Relaxed structures: GaAs0.375Sb0.625/AlAs on In0.175Ga0.825As(001)

Each layer is strained to the substrate's lattice, and an alloy is one quasirandom cell.

Bulk GaAs0.375Sb0.625, strained in its (001) plane (GaAs0.375Sb0.625), relaxed in r2SCAN+rVV10:
{"group": "Pm", "cell": {"a": 8.099, "b": 8.099, "c": 12.239, "beta": 90.0}, "sites": [["As", "1a", 0.0048, 0, 0.4329], ["As", "1a", 0.4954, 0, 0.9424], ["As", "1a", 0.4964, 0, 0.4331], ["As", "1b", 0.494, 0.5, 0.4328], ["As", "2c", 0.2555, 0.2463, 0.1915], ["Ga", "1a", 0.2515, 0, 0.3118], ["Ga", "1a", 0.2628, 0, 0.8181], ["Ga", "1a", 0.7358, 0, 0.8213], ["Ga", "1a", 0.7504, 0, 0.3254], ["Ga", "1b", 0.2495, 0.5, 0.808], ["Ga", "1b", 0.2614, 0.5, 0.304], ["Ga", "1b", 0.7361, 0.5, 0.3174], ["Ga", "1b", 0.7505, 0.5, 0.8118], ["Ga", "2c", 0.0013, 0.236, 0.5559], ["Ga", "2c", 0.0128, 0.2499, 0.0737], ["Ga", "2c", 0.4893, 0.2378, 0.0645], ["Ga", "2c", 0.4977, 0.2499, 0.5473], ["Sb", "1a", 0.0029, 0, 0.9421], ["Sb", "1b", 0.0032, 0.5, 0.4339], ["Sb", "1b", 0.004, 0.5, 0.9418], ["Sb", "1b", 0.4962, 0.5, 0.9407], ["Sb", "2c", 0.2539, 0.245, 0.6833], ["Sb", "2c", 0.7454, 0.2454, 0.6834], ["Sb", "2c", 0.7467, 0.246, 0.1915]]}

A superlattice of the two layers (24 Al, 35 As, 24 Ga and 13 Sb atoms), relaxed in r2SCAN:
96
Lattice="8.0992 0 0 0 8.0992 0 0 0 35.1995" pbc="T T T"
Ga 3.966 0.024 0.788
Ga 3.966 4.026 0.788
Ga 0.097 4.052 0.821
Ga 0.097 8.097 0.821
As 2.046 0.014 2.31
Sb 6.065 0.016 2.322
As 2.046 4.036 2.31
Sb 6.065 4.034 2.322
Ga 2.085 6.074 3.713
Ga 2.033 2.025 3.776
Ga 6.075 2.025 3.948
Ga 5.98 6.074 3.886
As 0.037 2.025 5.281
As 4.017 2.025 5.279
Sb 0.025 6.074 5.336
As 3.995 6.074 5.276
Ga 4.029 0 6.693
Ga 4.029 4.049 6.693
Ga 0.012 0.125 6.812
Ga 0.012 3.925 6.812
Sb 2.059 0.043 8.378
Sb 6.034 0.04 8.375
Sb 2.059 4.007 8.378
Sb 6.034 4.01 8.375
Ga 2.02 6.074 9.914
Ga 2.128 2.025 10.04
Ga 6.081 6.074 9.957
Ga 5.959 2.025 10.076
Sb 4.022 6.074 11.546
Sb 0.022 2.025 11.569
As 4.014 2.025 11.565
Sb 0.032 6.074 11.566
Ga 3.973 0.102 13.07
Ga 3.973 3.947 13.07
Ga 0.103 0.001 13.193
Ga 0.103 4.048 13.193
As 2.079 0.034 14.631
Sb 6.045 0.038 14.648
As 2.079 4.016 14.631
Sb 6.045 4.012 14.648
Ga 2.131 6.074 16.01
Ga 2.039 2.025 16.123
Ga 5.937 6.074 16.188
Ga 6.079 2.025 16.308
As 0.052 2.025 17.634
As 4.011 2.025 17.64
Sb 0.031 6.074 17.571
As 3.988 6.074 17.635
Al 4.022 0.005 19.049
Al 4.022 4.045 19.049
Al 0.026 0.084 19.12
Al 0.026 3.966 19.12
As 2.043 0.014 20.522
As 6.056 0.014 20.469
As 2.043 4.036 20.522
As 6.056 4.036 20.469
Al 2.044 2.025 21.938
Al 6.054 2.025 21.904
Al 2.026 6.074 21.91
Al 6.074 6.074 21.878
As 4.057 2.025 23.344
As 8.091 2.025 23.309
As 4.057 6.074 23.31
As 8.092 6.074 23.305
Al 8.096 -0.001 24.721
Al 4.053 4.057 24.734
Al 8.096 4.05 24.721
Al 4.053 8.092 24.734
As 2.022 4.052 26.137
As 6.077 4.052 26.137
As 2.022 8.097 26.137
As 6.077 8.097 26.137
Al 2.025 2.025 27.55
Al 6.076 2.025 27.542
Al 6.076 6.074 27.545
Al 2.024 6.074 27.552
As 4.057 2.025 28.957
As 8.094 2.025 28.957
As 4.056 6.074 28.958
As 8.093 6.074 28.955
Al 4.061 0 30.369
Al 4.061 4.049 30.369
Al 8.09 4.053 30.364
Al 8.09 8.096 30.364
As 2.023 4.053 31.751
As 6.079 4.053 31.801
As 2.023 8.096 31.751
As 6.079 8.096 31.801
Al 2.013 2.025 33.142
Al 6.087 2.025 33.213
Al 2.028 6.074 33.157
Al 6.077 6.074 33.227
As 0.037 2.025 34.601
As 4.013 2.025 34.555
As 0.04 6.074 34.599
As 4.017 6.074 34.597
